Relaxed structures from a DFT study of an O vacancy in amorphous Ga-Zn oxide (Ga:Zn = 1:2)

They can include metastable forms and reference structures, such as a clean host or a free molecule. Learned potentials proposed many of the starting structures, and made any amorphous part.

A periodic cell (Ga24O83Zn48), relaxed in r2SCAN:
155
Lattice="12.6149 0 0 0 12.6149 0 0 0 12.6149" pbc="T T T"
Zn 4.316 6.08 0.095
Ga 1.319 7.23 0.069
Zn 6.009 1.31 0.165
O 11.446 0.495 0.44
O 4.589 12.539 0.635
Zn 12.121 2.376 0.773
O 1.13 3.41 0.844
Zn 6.617 4.008 0.94
O 12.393 7.716 0.95
O 1.493 12.487 0.899
Zn 10.613 6.868 0.977
O 4.316 9.347 1.025
O 8.594 4.339 1.052
O 9.124 8.092 1.126
O 8.581 0.763 1.188
O 2.588 6.687 1.264
O 5.511 5.417 1.389
Zn 5.186 10.819 1.634
Ga 8.211 11.559 1.562
Ga 3.084 0.138 1.695
Zn 12.487 12.557 1.918
O 6.332 2.252 2.084
Zn 3.323 8.364 2.25
O 3.253 1.862 2.464
Ga 1.666 2.841 2.522
O 6.65 11.472 2.533
O 9.382 10.658 2.631
O 0.046 1.919 2.682
Ga 0.089 8.279 2.674
Zn 8.795 5.12 2.79
Ga 9.424 8.773 2.788
Zn 8.171 1.911 2.872
O 1.643 9.154 2.879
O 10.32 6.295 2.976
Zn 2.188 6.02 3.092
O 3.122 11.575 3.085
Zn 5.206 5.617 3.21
Ga 4.936 2.207 3.281
O 11.196 8.967 3.409
O 3.833 6.979 3.618
O 1.754 4.26 3.674
O 12.491 11.875 3.698
O 7.159 5.728 3.843
O 0.485 6.829 3.843
Zn 10.858 10.88 3.839
Zn 1.513 10.74 3.928
O 8.937 3.499 4.014
O 4.745 3.865 4.063
O 8.52 0.659 4.275
Zn 6.953 12.187 4.279
Zn 12.366 1.06 4.436
Ga 11.427 6.166 4.434
O 8.474 8.48 4.397
O 5.261 0.755 4.484
Zn 3.888 11.956 4.779
Ga 7.218 7.241 4.876
O 11.636 4.353 4.955
Ga 0.83 3.91 5.23
Zn 3.782 8.07 5.197
O 1.105 2.099 5.307
Ga 10.209 3.196 5.343
Zn 7.669 4.408 5.396
O 3.81 10.04 5.451
Zn 0.691 7.947 5.629
O 5.744 7.987 5.674
O 10.986 1.55 5.751
O 0.72 9.922 5.755
O 10.327 10.98 5.759
Zn 9.445 0.205 5.865
Ga 4.764 3.842 5.899
Zn 8.705 9.799 5.871
O 7.194 11.053 5.855
O 11.51 7.149 6.003
Zn 5.643 9.916 6.088
O 6.458 3.086 6.174
O 2.676 12.385 6.23
Zn 5.347 1.253 6.369
O 2.375 7.434 6.386
O 3.787 2.452 6.517
O 7.51 6.182 6.459
Ga 2.254 1.482 6.629
O 4.436 5.44 6.676
Ga 11.872 10.536 6.748
O 9.215 3.734 6.831
O 1.359 4.657 6.784
Zn 2.38 10.553 6.844
Ga 2.702 5.845 7.189
Zn 7.829 2.415 7.435
Zn 5.749 6.71 7.35
Zn 8.859 6.997 7.447
Zn 12.036 1.389 7.508
O 8.513 0.536 7.578
O 12.576 12.043 7.587
O 8.607 8.893 7.66
O 5.591 0.327 7.946
Zn 11.563 7.312 7.905
Zn 7.043 11.671 7.855
O 5.748 10.099 8.011
O 1.244 1.952 8.096
O 11.334 9.362 8.091
O 2.626 9.648 8.504
Zn 10.056 4.175 8.624
Zn 1.11 3.929 8.696
O 10.021 6.265 8.686
O 10.646 2.016 8.77
O 5.258 7.696 8.921
Ga 4.371 9.372 8.934
O 2.625 5.443 9.01
Ga 9.633 9.9 9.013
Zn 7.041 8.942 9.093
Ga 9.507 0.634 9.164
O 7.038 2.435 9.17
O 10.397 11.616 9.167
O 11.873 4.282 9.348
O 7.934 10.726 9.432
Ga 12.209 11.821 9.399
Ga 5.55 1.359 9.456
O 0.031 7.283 9.51
O 4.03 2.332 9.658
Zn 2.275 1.455 9.846
O 5.886 5.097 9.88
Zn 4.119 4.254 9.973
Zn 1.912 6.906 10.008
Zn 11.973 8.932 10.233
Zn 11.901 2.531 10.338
O 12.521 0.686 10.396
Ga 7.045 3.783 10.401
O 8.791 4.416 10.405
Zn 9.229 6.838 10.404
Zn 2.194 10.211 10.363
O 10.036 8.845 10.543
O 1.296 3.036 10.584
Zn 11.915 5.754 10.559
O 0.277 10.565 10.571
O 2.568 12.282 10.621
Zn 5.74 6.849 10.729
O 7.548 7.792 10.685
O 4.295 9.986 10.71
O 5.93 0.256 10.935
O 8.93 0.661 10.908
Zn 7.581 11.799 11.017
O 2.131 8.29 11.375
Zn 4.306 11.864 11.352
O 0.944 5.746 11.635
O 3.589 4.521 11.826
Zn 0.912 12.428 11.754
Ga 1.852 4.128 11.939
O 10.434 5.956 11.872
Zn 4.27 8.45 11.94
O 6.617 2.944 11.972
O 10.65 2.816 12.114
Ga 9.526 4.322 12.106
Zn 8.547 8.96 12.065
Ga 9.813 1.062 12.446
O 7.913 10.718 12.566

A periodic cell (Ga24O83Zn48), relaxed in HSE06:
155
Lattice="12.6149 0 0 0 12.6149 0 0 0 12.6149" pbc="T T T"
Zn 4.307 6.054 0.106
Ga 1.316 7.226 0.067
Zn 5.971 1.323 0.156
O 11.449 0.504 0.441
O 4.578 12.528 0.637
Zn 12.109 2.385 0.789
O 1.126 3.411 0.841
Zn 6.629 3.999 0.948
O 12.391 7.713 0.943
O 1.502 12.489 0.887
Zn 10.61 6.869 0.98
O 4.351 9.331 1.044
O 8.6 4.348 1.051
O 9.12 8.09 1.136
O 8.615 0.762 1.198
O 2.576 6.693 1.266
O 5.516 5.404 1.39
Zn 5.236 10.817 1.586
Ga 8.227 11.569 1.566
Ga 3.079 0.134 1.7
Zn 12.503 12.56 1.905
O 6.331 2.24 2.088
Zn 3.313 8.369 2.247
O 3.259 1.865 2.45
Ga 1.675 2.844 2.509
O 6.668 11.47 2.53
O 9.392 10.655 2.621
O 0.06 1.922 2.68
Ga 0.082 8.271 2.663
Zn 8.803 5.115 2.797
Ga 9.418 8.781 2.788
Zn 8.177 1.902 2.875
O 1.627 9.155 2.867
O 10.337 6.275 2.978
Zn 2.186 6.022 3.096
O 3.066 11.608 3.108
Zn 5.212 5.616 3.206
Ga 4.936 2.201 3.281
O 11.191 8.955 3.399
O 3.833 6.979 3.613
O 1.752 4.254 3.667
O 12.468 11.881 3.684
O 7.163 5.732 3.848
O 0.483 6.833 3.837
Zn 10.858 10.863 3.845
Zn 1.479 10.738 3.915
O 8.943 3.501 4.026
O 4.751 3.857 4.064
O 8.51 0.658 4.282
Zn 6.947 12.185 4.28
Zn 12.364 1.065 4.425
Ga 11.438 6.162 4.435
O 8.472 8.48 4.395
O 5.252 0.752 4.486
Zn 3.869 11.957 4.78
Ga 7.223 7.24 4.875
O 11.643 4.352 4.959
Ga 0.834 3.9 5.222
Zn 3.788 8.064 5.196
O 1.104 2.092 5.308
Ga 10.214 3.204 5.353
Zn 7.672 4.407 5.401
O 3.82 10.039 5.447
Zn 0.694 7.948 5.626
O 10.985 1.558 5.742
O 5.749 7.979 5.671
O 0.712 9.925 5.761
O 10.329 10.977 5.761
Zn 9.448 0.209 5.864
Ga 4.763 3.842 5.894
Zn 8.702 9.8 5.873
O 7.188 11.044 5.853
O 11.524 7.134 6.008
Zn 5.643 9.902 6.104
O 6.453 3.094 6.181
O 2.701 12.392 6.263
Zn 5.324 1.263 6.37
O 2.376 7.422 6.378
O 3.775 2.463 6.509
O 7.517 6.188 6.454
Ga 2.252 1.484 6.628
O 4.43 5.433 6.676
O 9.219 3.733 6.837
O 1.365 4.649 6.77
Zn 2.392 10.547 6.835
Ga 11.867 10.536 6.755
Ga 2.697 5.838 7.183
Zn 5.744 6.702 7.339
Zn 7.824 2.415 7.44
Zn 8.855 7.005 7.449
Zn 12.033 1.385 7.504
O 8.523 0.542 7.579
O 12.564 12.04 7.591
O 8.609 8.897 7.668
Zn 7.044 11.676 7.847
O 5.611 0.347 7.944
Zn 11.554 7.316 7.914
O 5.744 10.112 8.021
O 1.241 1.953 8.09
O 11.327 9.364 8.091
O 2.644 9.637 8.496
Zn 10.049 4.183 8.636
Zn 1.104 3.93 8.688
O 10.009 6.276 8.693
O 10.65 2.007 8.769
O 5.287 7.707 8.909
Ga 4.381 9.367 8.941
O 2.615 5.447 9.001
Ga 9.632 9.905 9.018
Zn 7.045 8.957 9.101
Ga 9.513 0.63 9.164
O 7.043 2.437 9.178
O 10.398 11.614 9.165
O 11.869 4.281 9.347
O 7.94 10.737 9.431
Ga 12.204 11.825 9.4
Ga 5.558 1.362 9.457
O 0.02 7.286 9.521
O 4.039 2.329 9.653
Zn 2.281 1.461 9.838
O 5.887 5.088 9.885
Zn 4.12 4.251 9.983
Zn 1.899 6.904 10.01
Zn 11.969 8.939 10.241
Zn 11.903 2.525 10.329
Zn 2.197 10.212 10.34
O 12.515 0.682 10.399
Ga 7.045 3.78 10.405
O 8.789 4.4 10.415
Zn 9.245 6.868 10.415
O 10.036 8.862 10.55
O 1.292 3.033 10.581
Zn 11.916 5.749 10.562
O 0.282 10.568 10.557
O 2.565 12.284 10.61
Zn 5.755 6.847 10.72
O 7.558 7.805 10.696
O 4.29 9.987 10.707
O 5.925 0.258 10.937
O 8.946 0.655 10.909
Zn 7.587 11.807 11.019
Zn 4.299 11.869 11.339
O 2.118 8.288 11.379
O 0.941 5.742 11.638
Zn 0.915 12.414 11.744
O 3.574 4.505 11.828
Ga 1.84 4.122 11.934
O 10.43 5.955 11.872
Zn 4.26 8.457 11.948
O 6.598 2.948 11.971
O 10.647 2.822 12.124
Ga 9.526 4.324 12.108
Zn 8.528 8.967 12.085
Ga 9.824 1.065 12.444
O 7.899 10.729 12.576

A periodic cell (Ga24O83Zn48), relaxed in r2SCAN:
155
Lattice="12.6149 0 0 0 12.6149 0 0 0 12.6149" pbc="T T T"
Ga 1.373 7.173 0.102
Zn 6.044 1.354 0.181
O 11.387 0.533 0.5
Zn 4.389 5.63 0.569
O 4.58 12.587 0.653
Zn 12.061 2.405 0.822
O 1.084 3.426 0.878
O 1.469 12.505 0.895
Zn 6.428 4.129 1.011
O 8.433 4.462 1.011
Zn 10.644 6.871 0.979
O 12.438 7.682 0.963
O 9.149 8.091 1.107
O 4.12 9.509 1.12
O 8.494 0.771 1.156
O 2.598 6.598 1.328
Ga 8.193 11.551 1.55
Ga 3.057 0.168 1.688
Zn 5.113 10.884 1.743
Zn 12.47 12.566 1.925
O 6.305 2.28 2.083
Zn 3.365 8.286 2.286
O 3.227 1.88 2.47
Ga 1.638 2.85 2.546
O 9.389 10.671 2.616
O 6.653 11.452 2.552
O 0.027 1.923 2.717
Ga 0.111 8.242 2.688
Zn 8.792 5.13 2.767
Ga 9.426 8.787 2.764
Zn 8.127 1.914 2.87
Zn 5.277 5.452 2.894
O 10.343 6.256 2.961
O 1.677 9.078 2.967
O 3.1 11.625 3.098
Zn 2.232 5.987 3.188
Ga 4.913 2.192 3.288
O 11.204 8.954 3.382
O 3.953 6.887 3.583
O 1.758 4.227 3.741
O 12.503 11.86 3.696
O 7.112 5.741 3.75
Zn 10.872 10.862 3.83
O 0.491 6.788 3.859
Zn 1.524 10.721 3.908
O 8.917 3.512 4.002
O 4.762 3.864 4.04
O 8.514 0.674 4.267
Zn 6.957 12.191 4.287
Ga 11.428 6.14 4.437
O 8.46 8.471 4.358
O 5.26 0.748 4.487
Zn 12.35 1.036 4.452
Ga 7.181 7.234 4.81
Zn 3.881 11.955 4.793
O 11.623 4.335 4.98
Zn 3.816 8.014 5.157
Ga 10.184 3.186 5.343
Ga 0.81 3.884 5.281
O 1.052 2.068 5.384
Zn 7.645 4.405 5.362
O 3.811 10.012 5.408
Zn 0.691 7.946 5.614
O 10.96 1.541 5.747
O 5.754 7.991 5.676
O 10.333 10.97 5.747
Zn 8.708 9.779 5.846
O 0.723 9.919 5.758
O 7.202 11.041 5.847
Zn 9.439 0.19 5.855
Ga 4.75 3.86 5.873
O 11.496 7.151 5.992
Zn 5.636 9.92 6.069
O 6.441 3.096 6.179
O 2.385 7.403 6.336
O 2.715 12.368 6.281
Zn 5.33 1.268 6.374
O 7.523 6.177 6.387
O 3.764 2.46 6.471
Ga 2.256 1.459 6.66
O 4.429 5.441 6.678
Ga 11.879 10.545 6.747
O 9.2 3.733 6.83
O 1.341 4.659 6.823
Zn 2.398 10.506 6.815
Ga 2.7 5.842 7.204
Zn 5.764 6.694 7.328
Zn 7.815 2.422 7.432
Zn 8.887 6.98 7.377
Zn 12.037 1.404 7.493
O 8.506 0.538 7.557
O 8.637 8.88 7.636
O 12.579 12.061 7.581
Zn 7.05 11.676 7.837
O 5.589 0.328 7.943
Zn 11.587 7.303 7.896
O 5.75 10.105 7.992
O 1.253 1.943 8.13
O 11.36 9.36 8.085
O 2.649 9.603 8.481
Zn 10.051 4.169 8.627
O 10.034 6.257 8.642
Zn 1.109 3.926 8.723
O 10.643 2.021 8.758
O 5.299 7.692 8.91
Ga 4.397 9.355 8.933
O 2.641 5.441 9.031
Zn 7.071 8.949 9.035
Ga 9.654 9.899 8.998
O 10.39 11.626 9.125
Ga 9.491 0.645 9.15
O 7.112 2.353 9.21
O 11.869 4.272 9.374
O 7.947 10.727 9.412
Ga 12.192 11.846 9.392
Ga 5.568 1.346 9.46
O 0.045 7.262 9.511
O 4.065 2.347 9.643
O 5.918 5.002 9.71
Zn 2.32 1.487 9.844
Zn 4.136 4.269 10.024
Zn 1.929 6.901 10.03
Zn 12.034 8.941 10.203
Zn 11.88 2.529 10.349
Zn 2.213 10.292 10.281
O 12.434 0.68 10.449
Ga 7.057 3.743 10.393
O 8.788 4.403 10.395
Zn 9.343 6.891 10.368
O 10.099 8.874 10.537
O 0.309 10.587 10.531
O 1.29 3.013 10.606
Zn 11.938 5.74 10.586
Zn 6.001 6.719 10.576
O 7.658 7.819 10.603
O 2.572 12.328 10.625
O 4.27 10.049 10.677
O 8.935 0.654 10.902
O 5.949 0.278 10.966
Zn 7.587 11.79 11.007
O 2.131 8.268 11.402
Zn 4.308 11.916 11.383
O 0.974 5.719 11.639
Zn 0.915 12.466 11.746
O 3.601 4.418 11.893
O 10.439 5.956 11.874
O 6.529 3.062 12.013
Ga 1.847 4.09 11.967
Zn 4.106 8.658 12.031
Zn 8.578 8.959 12.045
Ga 9.458 4.36 12.12
O 5.032 7.053 12.12
O 10.584 2.85 12.172
Ga 9.775 1.082 12.454
O 7.933 10.708 12.551

A periodic cell (Ga24O83Zn48), relaxed in HSE06:
155
Lattice="12.6149 0 0 0 12.6149 0 0 0 12.6149" pbc="T T T"
Ga 1.361 7.165 0.102
Zn 5.982 1.375 0.167
O 11.419 0.536 0.471
Zn 4.377 5.647 0.55
O 4.57 12.572 0.653
Zn 12.064 2.415 0.829
O 1.096 3.421 0.871
O 1.482 12.491 0.882
Zn 6.443 4.123 1.017
O 8.446 4.464 1.012
Zn 10.634 6.867 0.982
O 12.428 7.676 0.957
O 9.139 8.085 1.12
O 4.139 9.511 1.131
O 8.569 0.766 1.183
O 2.584 6.612 1.33
Ga 8.223 11.563 1.555
Ga 3.055 0.148 1.696
Zn 5.19 10.871 1.668
Zn 12.49 12.569 1.909
O 6.308 2.259 2.084
Zn 3.344 8.304 2.287
O 3.239 1.874 2.453
Ga 1.654 2.845 2.531
O 6.68 11.454 2.543
O 9.4 10.657 2.608
O 0.044 1.922 2.707
Ga 0.098 8.23 2.68
Zn 8.796 5.121 2.776
Ga 9.418 8.783 2.77
Zn 8.141 1.903 2.87
Zn 5.276 5.459 2.913
O 10.354 6.239 2.967
O 1.649 9.084 2.954
O 3.027 11.657 3.131
Zn 2.229 5.988 3.183
Ga 4.917 2.183 3.284
O 11.195 8.935 3.38
O 3.943 6.9 3.579
O 1.756 4.221 3.726
O 12.467 11.868 3.68
O 7.119 5.741 3.762
Zn 10.867 10.841 3.839
O 0.488 6.79 3.854
Zn 1.478 10.722 3.898
O 8.926 3.511 4.015
O 4.765 3.85 4.042
O 8.503 0.671 4.278
Zn 6.951 12.187 4.287
Zn 12.346 1.044 4.436
Ga 11.437 6.137 4.441
O 8.456 8.468 4.363
O 5.251 0.74 4.486
Ga 7.186 7.229 4.818
Zn 3.864 11.951 4.792
O 11.63 4.334 4.981
Zn 3.821 8.011 5.163
Ga 0.816 3.875 5.266
O 1.056 2.063 5.372
Ga 10.19 3.194 5.352
Zn 7.651 4.4 5.371
O 3.825 10.011 5.41
Zn 0.696 7.945 5.611
O 10.961 1.549 5.739
O 5.759 7.979 5.678
O 0.714 9.92 5.764
O 7.196 11.034 5.846
O 10.332 10.965 5.752
Zn 9.442 0.195 5.855
Ga 4.75 3.854 5.87
Zn 8.704 9.78 5.853
O 11.514 7.135 6
Zn 5.64 9.903 6.09
O 6.438 3.099 6.185
O 2.386 7.395 6.335
O 2.736 12.376 6.307
Zn 5.309 1.272 6.371
O 7.529 6.178 6.392
O 3.756 2.467 6.47
Ga 2.253 1.462 6.652
O 4.424 5.431 6.677
O 9.205 3.729 6.836
O 1.351 4.649 6.803
Zn 2.407 10.505 6.803
Ga 11.873 10.543 6.753
Ga 2.697 5.833 7.196
Zn 5.758 6.683 7.323
Zn 7.811 2.42 7.439
Zn 8.878 6.988 7.389
Zn 12.033 1.399 7.489
O 8.518 0.543 7.564
O 8.639 8.886 7.649
O 12.565 12.055 7.583
Zn 7.052 11.681 7.832
O 5.607 0.344 7.94
Zn 11.574 7.31 7.909
O 5.749 10.114 8.007
O 1.249 1.946 8.116
O 11.352 9.365 8.089
O 2.666 9.601 8.47
Zn 10.044 4.178 8.64
Zn 1.106 3.929 8.708
O 10.022 6.269 8.655
O 10.647 2.012 8.76
O 5.319 7.702 8.902
Ga 4.404 9.351 8.938
O 2.631 5.448 9.019
Zn 7.076 8.967 9.047
Ga 9.653 9.906 9.009
O 10.393 11.626 9.134
Ga 9.499 0.642 9.154
O 7.104 2.361 9.214
O 11.868 4.274 9.365
O 7.954 10.742 9.415
Ga 12.19 11.847 9.39
Ga 5.57 1.349 9.457
O 0.03 7.269 9.527
O 4.067 2.342 9.642
O 5.918 5.005 9.731
Zn 2.315 1.491 9.832
Zn 4.138 4.264 10.026
Zn 1.909 6.895 10.031
Zn 12.027 8.948 10.222
Zn 2.219 10.316 10.245
Zn 11.889 2.525 10.334
O 12.453 0.68 10.432
Ga 7.054 3.743 10.399
O 8.786 4.384 10.406
Zn 9.354 6.919 10.382
O 10.097 8.892 10.549
O 0.316 10.591 10.521
O 1.29 3.017 10.597
Zn 11.936 5.731 10.587
Zn 6.007 6.732 10.576
O 7.663 7.833 10.614
O 2.571 12.331 10.616
O 4.263 10.044 10.675
O 8.951 0.654 10.907
O 5.941 0.281 10.964
Zn 7.594 11.804 11.012
O 2.122 8.254 11.41
Zn 4.302 11.915 11.368
O 0.967 5.711 11.644
Zn 0.91 12.446 11.739
O 3.591 4.418 11.889
O 10.433 5.954 11.872
O 6.513 3.064 12.012
Ga 1.843 4.087 11.959
Zn 4.078 8.66 12.041
Ga 9.462 4.357 12.121
O 5.032 7.069 12.113
Zn 8.555 8.967 12.068
O 10.589 2.855 12.182
Ga 9.802 1.082 12.451
O 7.917 10.722 12.564
